Relaxed structures from a DFT study of these cases:
- interstitial B in Pt (Fm-3m)
- a neutral Pt vacancy in Pt (Fm-3m)
- B trapped at a vacancy in Pt (Fm-3m)
- B migration by the interstitial mechanism in Pt (Fm-3m)

They can include metastable forms, forms that only their symmetry keeps from distorting, and reference structures, such as a clean host or a free molecule. Many lattices were held, and may come from another functional. Learned potentials proposed many of the starting structures, and made any amorphous part.

A supercell (1 B and 108 Pt atoms), relaxed in r2SCAN:
109
Lattice="0 0 11.8328 11.8328 0 0 0 11.8328 0" pbc="T T T"
B 1.972 1.972 1.972
Pt 4.05 1.971 1.973
Pt 7.889 1.972 1.973
Pt 11.728 1.973 1.973
Pt 5.937 3.964 1.973
Pt 9.84 3.965 1.973
Pt 1.972 4.05 1.973
Pt 3.965 5.938 1.973
Pt 7.889 5.929 1.972
Pt 11.813 5.938 1.973
Pt 1.972 7.888 1.972
Pt 5.929 7.89 1.972
Pt 9.849 7.888 1.972
Pt 3.964 9.84 1.973
Pt 7.89 9.848 1.972
Pt 11.812 9.84 1.973
Pt 1.971 11.727 1.973
Pt 5.938 11.812 1.973
Pt 9.841 11.813 1.973
Pt 5.938 1.972 3.965
Pt 9.84 1.973 3.966
Pt 3.963 3.962 3.962
Pt 7.888 3.951 3.951
Pt 11.815 3.963 3.963
Pt 1.973 5.938 3.965
Pt 5.924 5.924 3.951
Pt 9.854 5.924 3.951
Pt 3.952 7.889 3.951
Pt 7.889 7.889 3.955
Pt 11.826 7.888 3.952
Pt 1.972 9.839 3.966
Pt 5.924 9.854 3.951
Pt 9.855 9.854 3.952
Pt 3.962 11.814 3.962
Pt 7.89 11.826 3.951
Pt 11.815 11.815 3.964
Pt 1.972 1.972 4.05
Pt 3.966 1.972 5.937
Pt 7.888 1.972 5.929
Pt 11.813 1.973 5.938
Pt 1.974 3.965 5.937
Pt 5.924 3.951 5.923
Pt 9.854 3.951 5.924
Pt 3.952 5.924 5.923
Pt 7.889 5.921 5.921
Pt 11.827 5.924 5.924
Pt 1.973 7.889 5.93
Pt 5.921 7.89 5.921
Pt 9.857 7.888 5.922
Pt 3.951 9.854 5.924
Pt 7.889 9.857 5.922
Pt 11.827 9.853 5.924
Pt 1.972 11.812 5.938
Pt 5.924 11.826 5.923
Pt 9.854 11.827 5.924
Pt 1.973 1.972 7.888
Pt 5.929 1.972 7.889
Pt 9.848 1.973 7.888
Pt 3.952 3.951 7.888
Pt 7.888 3.954 7.889
Pt 11.827 3.951 7.888
Pt 1.974 5.929 7.889
Pt 5.921 5.921 7.89
Pt 9.857 5.92 7.889
Pt 3.955 7.889 7.89
Pt 7.889 7.889 7.89
Pt 11.824 7.888 7.889
Pt 1.972 9.848 7.889
Pt 5.921 9.857 7.89
Pt 9.857 9.857 7.889
Pt 3.951 11.826 7.889
Pt 7.889 11.823 7.889
Pt 11.826 11.827 7.889
Pt 3.965 1.972 9.84
Pt 7.889 1.972 9.849
Pt 11.813 1.973 9.839
Pt 1.973 3.965 9.84
Pt 1.972 7.888 9.849
Pt 1.972 11.813 9.84
Pt 5.923 3.95 9.855
Pt 9.855 3.951 9.854
Pt 3.951 5.923 9.855
Pt 7.888 5.92 9.858
Pt 11.828 5.923 9.854
Pt 5.92 7.889 9.858
Pt 9.857 7.888 9.857
Pt 3.951 9.855 9.855
Pt 7.889 9.857 9.858
Pt 11.827 9.854 9.854
Pt 5.923 11.827 9.855
Pt 9.855 11.828 9.854
Pt 1.972 1.972 11.727
Pt 5.938 1.972 11.813
Pt 9.841 1.973 11.813
Pt 3.962 3.961 11.816
Pt 7.889 3.951 11.827
Pt 11.816 3.963 11.816
Pt 1.973 5.937 11.813
Pt 5.923 5.923 11.828
Pt 9.854 5.923 11.827
Pt 3.951 7.889 11.827
Pt 7.889 7.889 11.823
Pt 11.827 7.889 11.826
Pt 1.972 9.84 11.813
Pt 5.923 9.855 11.827
Pt 9.855 9.854 11.826
Pt 3.962 11.815 11.816
Pt 7.89 11.827 11.827
Pt 11.815 11.816 11.815

A supercell (107 Pt atoms), relaxed in r2SCAN:
107
Lattice="0 0 11.8328 11.8328 0 0 0 11.8328 0" pbc="T T T"
Pt 3.932 -0.001 0
Pt 7.9 -0.001 0
Pt 1.922 1.922 0
Pt 9.91 1.922 0
Pt 5.916 1.972 0
Pt 0 3.932 0
Pt 3.948 3.947 0
Pt 7.884 3.948 -0.001
Pt 1.972 5.915 0
Pt 5.916 5.916 0
Pt 9.86 5.915 -0.001
Pt -0.001 7.899 0
Pt 3.948 7.884 0
Pt 7.884 7.884 0
Pt 1.921 9.91 0
Pt 5.916 9.86 0
Pt 9.91 9.91 0
Pt 1.922 -0.001 1.923
Pt 9.91 -0.001 1.922
Pt 0 1.922 1.922
Pt -0.001 9.91 1.922
Pt 5.916 -0.001 1.972
Pt 3.924 1.957 1.958
Pt 7.909 1.958 1.957
Pt 1.957 3.923 1.958
Pt 5.916 3.937 1.974
Pt 9.874 3.924 1.958
Pt -0.001 5.915 1.973
Pt 3.937 5.916 1.974
Pt 7.895 5.916 1.974
Pt 1.957 7.908 1.958
Pt 5.916 7.895 1.974
Pt 9.875 7.908 1.958
Pt 3.923 9.874 1.957
Pt 7.908 9.874 1.957
Pt 0 -0.001 3.932
Pt 3.948 -0.001 3.948
Pt 7.884 -0.001 3.947
Pt 1.958 1.957 3.924
Pt 5.916 1.974 3.937
Pt 9.874 1.957 3.924
Pt -0.001 3.947 3.948
Pt 3.936 3.935 3.935
Pt 7.897 3.935 3.936
Pt 1.974 5.916 3.937
Pt 5.916 5.916 3.942
Pt 9.858 5.916 3.937
Pt 0 7.884 3.948
Pt 3.935 7.897 3.935
Pt 7.897 7.897 3.935
Pt 1.958 9.874 3.924
Pt 5.916 9.858 3.937
Pt 9.875 9.874 3.923
Pt 1.973 -0.001 5.916
Pt 5.916 -0.001 5.916
Pt 9.859 -0.001 5.915
Pt 0 1.972 5.916
Pt 3.937 1.973 5.916
Pt 7.895 1.974 5.916
Pt 1.974 3.936 5.916
Pt 5.916 3.942 5.917
Pt 9.858 3.937 5.917
Pt 0 5.916 5.916
Pt 3.942 5.916 5.916
Pt 7.89 5.916 5.917
Pt 1.974 7.895 5.916
Pt 5.916 7.891 5.917
Pt 9.858 7.895 5.916
Pt 0 9.86 5.916
Pt 3.937 9.858 5.916
Pt 7.895 9.858 5.916
Pt -0.001 -0.001 7.899
Pt 3.948 -0.001 7.885
Pt 7.884 -0.001 7.885
Pt 1.958 1.957 7.908
Pt 5.916 1.973 7.896
Pt 9.875 1.957 7.908
Pt 0 3.947 7.884
Pt 3.935 3.935 7.897
Pt 7.897 3.935 7.897
Pt 1.974 5.916 7.895
Pt 5.916 5.916 7.891
Pt 9.859 5.916 7.896
Pt 0 7.884 7.884
Pt 3.935 7.897 7.898
Pt 7.897 7.897 7.897
Pt 1.958 9.875 7.909
Pt 5.916 9.858 7.896
Pt 9.875 9.875 7.908
Pt 1.922 -0.001 9.911
Pt 5.917 -0.001 9.86
Pt 9.91 -0.001 9.91
Pt 0 1.922 9.91
Pt 3.924 1.957 9.875
Pt 7.908 1.957 9.875
Pt 1.958 3.923 9.875
Pt 5.916 3.936 9.859
Pt 9.875 3.924 9.874
Pt 0 5.916 9.859
Pt 3.936 5.916 9.859
Pt 7.895 5.916 9.858
Pt 1.957 7.908 9.875
Pt 5.916 7.895 9.859
Pt 9.875 7.908 9.874
Pt 0 9.91 9.91
Pt 3.924 9.875 9.875
Pt 7.909 9.874 9.875

A supercell (1 B and 107 Pt atoms), relaxed in r2SCAN:
108
Lattice="0 0 11.8328 11.8328 0 0 0 11.8328 0" pbc="T T T"
B 0.001 -0.001 1.831
Pt 2.035 -0.001 1.91
Pt 9.799 0 1.911
Pt 0 2.034 1.911
Pt 0 9.797 1.91
Pt 5.915 -0.001 1.965
Pt 3.953 1.983 1.954
Pt 7.88 1.982 1.955
Pt 1.983 3.953 1.954
Pt 5.916 3.951 1.974
Pt 9.851 3.952 1.955
Pt 0 5.917 1.965
Pt 3.952 5.917 1.974
Pt 7.882 5.916 1.975
Pt 1.983 7.879 1.954
Pt 5.917 7.881 1.974
Pt 9.85 7.88 1.955
Pt 3.953 9.849 1.954
Pt 7.879 9.85 1.955
Pt 1.979 1.978 3.935
Pt 5.915 1.973 3.943
Pt 9.855 1.978 3.935
Pt 3.943 3.944 3.945
Pt 7.89 3.943 3.945
Pt 1.973 5.917 3.944
Pt 9.86 5.916 3.944
Pt 3.944 7.889 3.945
Pt 7.889 7.89 3.945
Pt 1.979 9.854 3.935
Pt 5.916 9.86 3.944
Pt 9.855 9.855 3.935
Pt 0.001 -0.001 3.991
Pt 3.956 -0.001 3.953
Pt 7.875 0 3.953
Pt 0.001 3.957 3.953
Pt 5.917 5.916 3.957
Pt 0 7.876 3.954
Pt 1.981 -0.001 5.925
Pt 5.916 0 5.925
Pt 9.853 0 5.924
Pt 0.001 1.98 5.924
Pt 3.938 1.973 5.92
Pt 7.894 1.972 5.919
Pt 1.973 3.939 5.92
Pt 5.916 3.94 5.919
Pt 9.861 3.938 5.919
Pt 0 5.916 5.926
Pt 3.941 5.916 5.92
Pt 7.893 5.916 5.919
Pt 1.973 7.894 5.92
Pt 5.917 7.892 5.92
Pt 9.86 7.894 5.919
Pt 0 9.852 5.925
Pt 3.939 9.86 5.92
Pt 7.894 9.861 5.919
Pt 0 0 7.91
Pt 3.945 0 7.886
Pt 7.888 0.001 7.885
Pt 1.956 1.957 7.911
Pt 5.916 1.977 7.888
Pt 9.877 1.956 7.91
Pt 0 3.945 7.886
Pt 3.936 3.935 7.889
Pt 7.898 3.934 7.888
Pt 1.976 5.916 7.888
Pt 5.918 5.916 7.881
Pt 9.856 5.916 7.887
Pt -0.001 7.888 7.886
Pt 3.936 7.897 7.889
Pt 7.898 7.898 7.888
Pt 1.956 9.876 7.911
Pt 5.917 9.857 7.888
Pt 9.876 9.877 7.91
Pt 5.917 0 9.838
Pt 5.918 3.94 9.842
Pt -0.001 5.916 9.838
Pt 3.942 5.916 9.842
Pt 7.893 5.916 9.842
Pt 5.918 7.892 9.842
Pt 1.925 0 9.915
Pt 9.908 0 9.915
Pt 0 1.925 9.915
Pt 3.93 1.963 9.86
Pt 7.904 1.962 9.86
Pt 1.962 3.93 9.86
Pt 9.87 3.929 9.86
Pt 1.962 7.902 9.859
Pt 9.87 7.903 9.859
Pt 0 9.907 9.915
Pt 3.93 9.87 9.859
Pt 7.903 9.871 9.859
Pt 3.961 -0.001 11.803
Pt 7.871 0 11.805
Pt 1.958 1.958 11.814
Pt 5.916 1.983 11.817
Pt 9.876 1.957 11.815
Pt 0 3.962 11.804
Pt 3.959 3.959 11.818
Pt 7.874 3.958 11.819
Pt 1.983 5.917 11.816
Pt 5.918 5.916 11.815
Pt 9.85 5.916 11.817
Pt -0.001 7.871 11.804
Pt 3.96 7.873 11.818
Pt 7.874 7.874 11.819
Pt 5.917 9.85 11.816
Pt 1.958 9.874 11.814
Pt 9.875 9.875 11.815
